Relaxed structures: Pd2Zn5

Films of Pd2Zn5 with (100) faces were cut to different thicknesses. Each has the bulk's composition, and bare surfaces. The in-plane lattice was held at the bulk's, and all atoms relaxed.

Pd2Zn5 (P4/mbm), relaxed in PBEsol:
{"group": "P4/mbm", "cell": {"a": 8.707, "c": 2.709}, "sites": [["Pd", "4g", 0.1827, 0.6827, 0], ["Zn", "2c", 0, 0.5, 0.5], ["Zn", "8j", 0.0581, 0.2052, 0.5]]}

The (100) surface of Pd2Zn5 (P4/mbm), 4.4 Å film, relaxed in r2SCAN:
7
Lattice="8.7417 0 0 0 2.7326 0 0 0 16.5742" pbc="T T F"
Zn 8.011 1.366 6.237
Zn 1.582 1.366 7.109
Pd 6.33 0 7.535
Zn 4.371 1.366 8.287
Pd 2.412 0 9.039
Zn 7.16 1.366 9.465
Zn 0.73 1.366 10.337

The (100) surface of Pd2Zn5 (P4/mbm), 4.4 Å film, relaxed in PBEsol:
7
Lattice="8.7073 0 0 0 2.709 0 0 0 16.5742" pbc="T T F"
Zn 8.011 1.355 6.23
Zn 1.558 1.355 7.201
Pd 6.283 0 7.458
Zn 4.354 1.355 8.287
Pd 2.425 0 9.116
Zn 7.15 1.355 9.373
Zn 0.696 1.355 10.345

The (100) surface of Pd2Zn5 (P4/mbm), 8.7 Å film, relaxed in r2SCAN:
14
Lattice="8.7417 0 0 0 2.7326 0 0 0 20.928" pbc="T T F"
Zn 8.283 1.366 6.461
Pd 6.196 0 6.97
Zn 1.664 1.366 7.739
Zn 4.273 1.366 7.964
Zn 6.919 1.366 8.968
Pd 2.771 0 9.733
Zn 0.49 1.366 10.184
Zn 4.861 1.366 10.744
Pd 7.142 0 11.195
Zn 2.548 1.366 11.96
Zn 8.644 1.366 12.964
Zn 6.035 1.366 13.189
Pd 1.825 0 13.958
Zn 3.912 1.366 14.467

The (100) surface of Pd2Zn5 (P4/mbm), 8.7 Å film, relaxed in PBEsol:
14
Lattice="8.7073 0 0 0 2.709 0 0 0 20.928" pbc="T T F"
Zn 8.244 1.355 6.471
Pd 6.158 0 6.97
Zn 1.638 1.355 7.763
Zn 4.254 1.355 7.981
Zn 6.917 1.355 8.96
Pd 2.764 0 9.737
Zn 0.501 1.355 10.206
Zn 4.854 1.355 10.722
Pd 7.118 0 11.191
Zn 2.563 1.355 11.968
Zn 8.607 1.355 12.947
Zn 5.992 1.355 13.165
Pd 1.804 0 13.958
Zn 3.89 1.355 14.457

The (100) surface of Pd2Zn5 (P4/mbm), 13.1 Å film, relaxed in r2SCAN:
21
Lattice="8.7417 0 0 0 2.7326 0 0 0 25.2817" pbc="T T F"
Zn 8.297 1.366 6.483
Pd 6.182 0 6.916
Zn 1.678 1.366 7.776
Zn 4.283 1.366 7.99
Zn 6.883 1.366 8.92
Pd 2.814 0 9.772
Zn 0.509 1.366 10.12
Zn 4.852 1.366 10.835
Pd 7.094 0 11.112
Zn 2.56 1.366 12.053
Zn 0 1.366 12.641
Zn 6.182 1.366 13.228
Pd 1.648 0 14.17
Zn 3.89 1.366 14.447
Zn 8.232 1.366 15.162
Pd 5.928 0 15.51
Zn 1.859 1.366 16.362
Zn 4.459 1.366 17.291
Zn 7.064 1.366 17.505
Pd 2.56 0 18.365
Zn 0.445 1.366 18.799

The (100) surface of Pd2Zn5 (P4/mbm), 13.1 Å film, relaxed in PBEsol:
21
Lattice="8.7073 0 0 0 2.709 0 0 0 25.2817" pbc="T T F"
Zn 8.26 1.355 6.521
Pd 6.143 0 6.923
Zn 1.676 1.355 7.791
Zn 4.268 1.355 8.025
Zn 6.861 1.355 8.926
Pd 2.796 0 9.793
Zn 0.509 1.355 10.124
Zn 4.842 1.355 10.82
Pd 7.078 0 11.117
Zn 2.573 1.355 12.071
Zn 0 1.355 12.641
Zn 6.135 1.355 13.211
Pd 1.629 0 14.165
Zn 3.865 1.355 14.461
Zn 8.198 1.355 15.158
Pd 5.911 0 15.488
Zn 1.847 1.355 16.356
Zn 4.439 1.355 17.256
Zn 7.031 1.355 17.491
Pd 2.564 0 18.359
Zn 0.447 1.355 18.761
